Relaxed surfaces of Ni4Ti2Li5AlO12 (C2)

Miller indices refer to the conventional cell with roughly a = 5.0 Å, b = 8.8 Å, c = 9.5 Å, beta = 100.1°. A slab's termination, or an adsorbate's site, needn't be the most stable one. Unless it was free, the lattice is the bulk crystal's, which may come from another functional.

A (101) slab (6 Al, 30 Li, 24 Ni, 72 O and 12 Ti atoms, net moment 24 μB), relaxed in r2SCAN:
144
Lattice="8.8403 0 0 0 11.5019 0 0 0 24.9624" pbc="T T F"
Li 1.344 1.414 7.346
O 3.045 2.872 7.31
O 5.808 2.852 7.327
O 3.069 5.887 7.318
O 5.841 5.877 7.314
Li 1.394 7.177 7.313
Li 7.49 7.154 7.337
O 3.224 8.737 7.329
Li 1.41 10.211 7.349
O 3.145 0.021 7.39
O 5.682 0.003 7.364
Li 7.395 1.435 7.374
Ni 1.502 4.339 7.381
Ni 4.441 4.355 7.442
Ni 7.369 4.356 7.375
O 0.03 5.674 7.352
O 5.73 8.805 7.373
Ni 7.318 10.164 7.436
O 8.75 0.03 7.502
O 0.002 2.969 7.513
O 8.8 8.686 7.488
Ti 4.416 1.578 7.607
Ti 4.437 7.305 7.557
Al 4.419 10.155 7.61
Al 8.822 0.062 9.348
Ti 0.026 8.675 9.312
Ni 2.864 0.095 9.436
O 1.296 1.45 9.444
O 4.384 1.548 9.443
Ti 0.01 2.93 9.431
O 1.45 4.329 9.411
O 7.412 4.334 9.402
Ni 0.014 5.81 9.39
Ni 2.911 5.817 9.405
Ni 5.959 5.816 9.405
O 1.448 7.317 9.415
O 4.443 7.253 9.387
O 7.428 7.305 9.436
Li 2.865 8.785 9.435
O 1.315 10.202 9.446
Li 5.989 0.092 9.473
O 7.525 1.476 9.471
Li 2.928 2.988 9.479
Li 5.919 2.978 9.468
O 4.43 4.466 9.477
Li 5.999 8.78 9.46
O 4.387 10.169 9.465
O 7.522 10.176 9.452
O 3.012 5.806 11.441
O 0.01 8.669 11.431
Li 7.399 10.141 11.442
Li 1.445 10.153 11.435
O 8.808 0.098 11.495
O 3.126 0.172 11.455
O 5.715 0.191 11.471
Li 1.524 1.55 11.452
Ni 7.313 1.549 11.472
O 3.125 2.939 11.471
O 5.717 2.925 11.476
O 8.806 2.985 11.471
Li 1.47 4.401 11.462
Li 7.366 4.407 11.472
O 5.844 5.799 11.453
O 0.009 5.891 11.542
Ni 1.513 7.301 11.454
Ni 4.428 7.304 11.496
Ni 7.348 7.298 11.458
O 3.011 8.801 11.463
O 5.847 8.805 11.459
Ti 4.433 10.174 11.467
Al 4.414 1.555 11.554
Ti 4.436 4.442 11.566
Ti 0.016 0.119 13.396
Al 8.834 3.006 13.409
O 4.429 10.172 13.421
Li 2.946 0.154 13.49
Li 5.89 0.16 13.5
O 1.297 1.636 13.487
O 4.386 1.576 13.491
O 7.545 1.622 13.491
Ni 2.893 3.012 13.49
Li 5.944 3.011 13.51
O 1.295 4.37 13.491
O 7.546 4.389 13.508
O 4.388 4.463 13.467
Ti 0.013 5.889 13.496
Li 2.979 5.922 13.52
Li 5.865 5.91 13.527
O 1.426 7.258 13.503
O 7.431 7.262 13.499
O 4.43 7.394 13.531
Ni 0.007 8.759 13.466
Ni 2.927 8.765 13.504
Ni 5.933 8.762 13.508
O 1.424 10.264 13.509
O 7.432 10.257 13.522
O 0.01 0.095 15.485
Li 1.499 1.583 15.494
Ti 4.43 1.631 15.531
Li 7.348 1.573 15.484
O 8.805 3.013 15.519
O 3.105 3.085 15.491
O 5.716 3.111 15.518
Li 1.569 4.469 15.489
Ni 7.284 4.466 15.526
O 3.102 5.887 15.511
O 5.735 5.861 15.516
O 8.807 5.894 15.497
Li 1.579 7.283 15.502
Li 7.285 7.278 15.527
O 5.868 8.746 15.548
O 3.008 8.758 15.527
O 2.992 0.227 15.56
O 5.87 0.232 15.551
Al 4.402 4.499 15.615
O 0.022 8.81 15.576
Ni 1.539 10.247 15.557
Ni 7.331 10.246 15.557
Ni 4.434 10.253 15.572
Ti 4.446 7.388 15.65
O 4.423 1.592 17.449
Ti 8.836 2.983 17.355
Al -0.001 5.908 17.353
Ti 0.017 8.758 17.405
Ni 0.021 0.206 17.52
O 4.33 4.531 17.46
Ni 2.898 5.899 17.526
O 4.379 7.377 17.474
Ni 2.949 0.205 17.588
Ni 5.923 0.222 17.582
O 1.388 1.709 17.635
Li 2.974 3.126 17.588
Li 5.764 3.147 17.616
O 7.565 4.54 17.573
O 1.261 4.558 17.598
Li 5.83 5.852 17.613
O 1.309 7.258 17.589
O 7.644 7.326 17.633
Li 3.07 8.909 17.625
Li 5.815 8.886 17.649
O 1.421 10.186 17.648
O 7.489 10.176 17.645
O 4.45 10.389 17.61
O 7.465 1.689 17.653

A (13-3) slab (5 Al, 25 Li, 20 Ni, 60 O and 10 Ti atoms, net moment 20 μB), relaxed in r2SCAN with the first 24 atoms held:
120
Lattice="8.6875 0 0 -2.682 11.4915 0 0 0 23.264" pbc="T T F"
O 1.566 4.408 11.545
O -1.338 7.22 11.466
O 4.471 10.025 11.54
Ti 2.996 0.04 11.611
Li 0.075 0.081 11.629
Li 5.865 0.072 11.619
O 1.602 1.495 11.588
O 4.368 1.463 11.625
Ni 5.875 2.948 11.602
Ni 0.101 2.965 11.627
Ni 3.012 2.98 11.647
O 4.514 4.471 11.622
Li 0.127 5.857 11.631
Li 3.033 5.859 11.638
Ti 5.883 5.88 11.627
Li 0.176 8.679 11.582
Al 3.107 8.713 11.63
O 1.703 10.162 11.648
O 7.326 1.514 11.705
O 7.284 4.432 11.66
O 4.538 7.293 11.65
O 1.745 7.404 11.701
Ni 6.03 8.741 11.668
O -1.149 10.196 11.798
O -1.106 9.975 7.343
Li 0.05 2.806 7.428
O 7.149 4.211 7.367
O 4.349 6.991 7.404
Li 5.9 8.516 7.439
Li 3.136 8.557 7.434
Ni 2.908 0.028 7.53
O 1.448 1.347 7.487
O 4.434 1.477 7.467
O 7.152 1.464 7.469
Li 2.866 2.843 7.5
O 4.42 4.326 7.49
Li 0.089 5.74 7.503
O 1.617 7.217 7.498
O 1.58 9.989 7.459
Ni 3.087 11.444 7.514
Ni -2.626 11.461 7.503
O 1.688 4.511 7.633
Ni 5.88 5.774 7.591
Ti 0.224 8.661 7.642
O 4.56 10.049 7.6
Ti 5.822 2.975 7.659
Al 3.024 5.807 7.672
O -1.242 7.24 7.676
O 5.897 0.028 9.52
Ni 1.478 1.46 9.518
Ni 4.376 1.466 9.55
O 5.84 2.927 9.518
Ti 1.474 4.369 9.543
O 2.964 5.755 9.505
Li 4.466 7.194 9.52
O 0.084 8.577 9.503
Ti 4.615 10.013 9.508
O 5.978 11.462 9.544
O 2.938 0.013 9.628
Ni 7.316 1.479 9.563
O 0.098 2.992 9.552
O 2.894 2.955 9.605
Li 4.371 4.38 9.618
Li 7.35 4.4 9.605
O 0.132 5.832 9.592
O 6.032 5.912 9.642
Al -1.299 7.208 9.557
Ni 1.641 7.264 9.624
O 6.013 8.672 9.587
Li -1.233 10.11 9.61
Li 1.736 10.131 9.588
O 3.147 8.718 9.734
O 3.065 8.694 13.521
O 2.872 0.028 13.578
O 5.995 2.972 13.645
O 5.947 5.911 13.607
Li 4.562 10.188 13.575
O 0.102 0.144 13.697
Li 1.56 1.539 13.666
Li 4.487 1.55 13.654
Ti 7.398 1.57 13.68
O 0.086 2.947 13.693
O 3.044 2.99 13.748
Ni 1.574 4.446 13.694
Ni 4.501 4.458 13.714
Ni 7.407 4.478 13.736
O 2.99 5.899 13.728
O 0.222 5.965 13.702
Li -1.235 7.321 13.668
Li 4.463 7.295 13.68
Ti 1.585 7.398 13.74
O 0.225 8.785 13.719
O 6.131 8.871 13.741
Al -1.156 10.215 13.704
Ni 1.747 10.22 13.732
O 5.944 0.188 13.772
Al 5.834 0.165 15.6
Ti 3.058 2.882 15.614
O 1.649 7.363 15.647
Ti 5.971 8.76 15.598
O -1.244 10.191 15.586
Ni 0.144 0.221 15.716
O 7.212 1.434 15.669
Ni 5.967 5.911 15.715
Ni 3.105 5.96 15.74
Li 3.029 0.106 15.757
O 4.473 1.628 15.787
Li 5.991 3.114 15.783
Li 0.163 3.177 15.826
O 1.723 4.466 15.782
O 4.439 4.457 15.778
O 7.425 4.595 15.764
Ni 0.145 5.962 15.751
O 4.612 7.452 15.777
Li 0.34 8.928 15.812
Li 3.112 8.863 15.818
O 1.909 10.389 15.774
O 1.677 1.696 15.855
O -1.378 7.45 15.901
O 4.695 10.263 15.868
